Relaxed point defects in NdCuS2 (P21/c)

Each is one defect in a periodic cell, named by the atoms that it adds and removes. Nearby atoms may have rearranged, and its site needn't be the most stable one. Unless it was free, the lattice is the bulk crystal's, which may come from another functional.

Cu in place of one S atom (Cu13Nd12S23, charge +2, atomic moments summing to 0.4 μB), relaxed in r2SCAN:
48
Lattice="-6.5233 -7.19 -0.0424 0.9705 -7.19 -6.7946 5.5528 -7.19 6.837" pbc="T T T"
Nd -0.497 -10.41 -5.603
S -3.085 -11.598 -5.358
Nd -4.657 -13.901 -4.944
Cu -3.173 -9.628 -3.944
S -0.034 -12.403 -3.496
S 0.991 -9.086 -3.548
S -0.042 -5.112 -3.435
Cu -3.325 -16.031 -3.202
Cu -2.26 -11.92 -3.121
Nd -1.002 -7.566 -2.136
Nd -0.777 -14.699 -2.007
S -3.438 -13.651 -1.984
Cu -4.341 -8.453 -2.01
S 2.9 -13.528 -1.909
S -3.563 -6.302 -1.902
S -2.555 -9.966 -1.746
S -2.385 -17.173 -1.534
Nd 1.435 -11.116 -1.451
Nd -4.991 -11.396 -1.367
Cu 2.795 -15.525 -0.384
Cu 2.855 -8.41 -0.304
S 0.616 -1.663 -0.279
S -0.648 -19.933 -0.089
S 0.58 -8.804 -0.085
S -0.596 -5.604 -0.06
S -0.53 -12.684 -0.046
S 0.581 -16.017 0.144
Cu -2.76 -13.254 0.234
Cu 3.63 -13.206 0.32
Cu -2.82 -6.123 0.368
Cu -4.429 -9.568 1.187
Nd -1.367 -10.387 1.348
Nd 5.043 -10.44 1.321
S -3.943 -11.714 1.468
S 2.456 -11.584 1.503
S 3.573 -15.151 1.813
S -2.948 -7.986 1.836
S 3.649 -8.001 1.889
Nd 0.972 -13.911 2.041
Nd 0.956 -6.822 1.978
Cu 2.351 -9.623 2.99
S -1.041 -12.393 3.375
S 0.117 -9.128 3.375
Cu 3.223 -11.94 3.703
Cu 3.246 -4.679 3.801
Nd 4.463 -7.504 4.714
S 3.038 -9.941 5.237
Nd 0.434 -11.126 5.43

Cu in place of one Nd atom (Cu13Nd11S24, charge -2), relaxed in r2SCAN:
48
Lattice="-6.5233 -7.19 -0.0424 0.9705 -7.19 -6.7946 5.5528 -7.19 6.837" pbc="T T T"
Cu 0.158 -7.456 -5.586
Nd -0.485 -10.511 -5.455
S -3.092 -11.604 -5.305
Cu -3.18 -9.752 -3.765
Cu -3.272 -16.452 -3.599
S -0.067 -12.47 -3.394
S 0.991 -9.181 -3.431
S -0.07 -5.195 -3.386
Cu -2.366 -12.148 -3.198
Nd -0.871 -7.543 -2.093
Nd -0.963 -14.761 -2.04
S 2.966 -13.533 -1.894
S -3.528 -6.349 -1.908
S -3.553 -13.576 -1.821
S -2.473 -17.155 -1.522
S -2.475 -9.911 -1.525
Nd -5.066 -11.194 -1.388
Nd 1.403 -11.112 -1.397
Cu 2.805 -15.466 -0.376
Cu 2.85 -8.32 -0.31
Cu -3.714 -8.486 -0.203
S -0.581 -19.935 -0.001
S 0.571 -15.987 0.022
S -0.535 -12.735 0.018
S 0.599 -8.816 0.01
S -0.568 -5.609 0.004
S 0.539 -1.686 0.001
Cu -2.804 -13.153 0.293
Cu 3.661 -13.09 0.268
Cu -2.914 -6.11 0.363
Nd -1.461 -10.369 1.371
S 2.487 -11.596 1.546
Nd 5.144 -10.436 1.454
S 2.506 -4.473 1.569
S 3.569 -15.226 1.882
S 3.59 -8.052 1.936
S -2.89 -8.005 1.882
Nd 0.971 -6.837 2.044
Nd 0.981 -13.972 2.07
Cu 2.337 -9.65 3.068
S 0.123 -16.313 3.411
S -1.01 -12.401 3.428
S 0.095 -9.172 3.424
Cu 3.267 -11.947 3.79
Cu 3.241 -4.653 3.774
Nd 4.63 -7.561 4.794
S 3.063 -9.918 5.304
Nd 0.522 -11.189 5.523

Cu in place of one Nd atom (Cu13Nd11S24, charge -1, atomic moments summing to 0.8 μB), relaxed in r2SCAN:
48
Lattice="-6.5233 -7.19 -0.0424 0.9705 -7.19 -6.7946 5.5528 -7.19 6.837" pbc="T T T"
Nd -0.539 -10.466 -5.507
S -3.12 -11.598 -5.33
Cu 0.639 -7.213 -5.076
Cu -3.218 -9.751 -3.743
Cu -3.353 -16.089 -3.451
S 0.961 -8.991 -3.547
S -0.032 -5.327 -3.454
S -0.047 -12.39 -3.423
Cu -2.354 -12.211 -3.296
Nd -0.877 -14.728 -2.041
Nd -0.976 -7.567 -2.04
S -3.507 -13.589 -1.871
S 2.923 -13.557 -1.874
S -3.561 -6.347 -1.916
S -2.455 -17.159 -1.607
S -2.526 -9.906 -1.493
Nd -5.043 -11.246 -1.384
Nd 1.442 -11.106 -1.407
Cu 2.876 -8.344 -0.352
Cu 2.822 -15.533 -0.339
Cu -3.777 -8.509 -0.153
S -0.607 -20.041 0.037
S 0.567 -16.017 0.022
S -0.507 -12.723 0.001
S 0.609 -8.827 -0.029
S -0.589 -5.59 -0.019
S 0.508 -1.605 0.008
Cu -2.777 -13.182 0.256
Cu 3.645 -13.159 0.312
Cu -2.92 -6.117 0.372
Nd 5.12 -10.452 1.426
Nd -1.459 -10.39 1.367
S 2.477 -11.605 1.543
S 2.52 -4.5 1.525
S 3.523 -15.226 1.887
S 3.589 -8.064 1.893
S -2.865 -7.983 1.875
Nd 0.974 -6.835 2.011
Nd 0.951 -14.006 2.076
Cu 2.344 -9.661 3.054
S 0.07 -16.37 3.429
S -1.046 -12.422 3.437
S 0.103 -9.181 3.402
Cu 3.286 -11.995 3.758
Cu 3.213 -4.735 3.76
Nd 4.571 -7.586 4.765
S 3.06 -9.965 5.283
Nd 0.496 -11.202 5.504
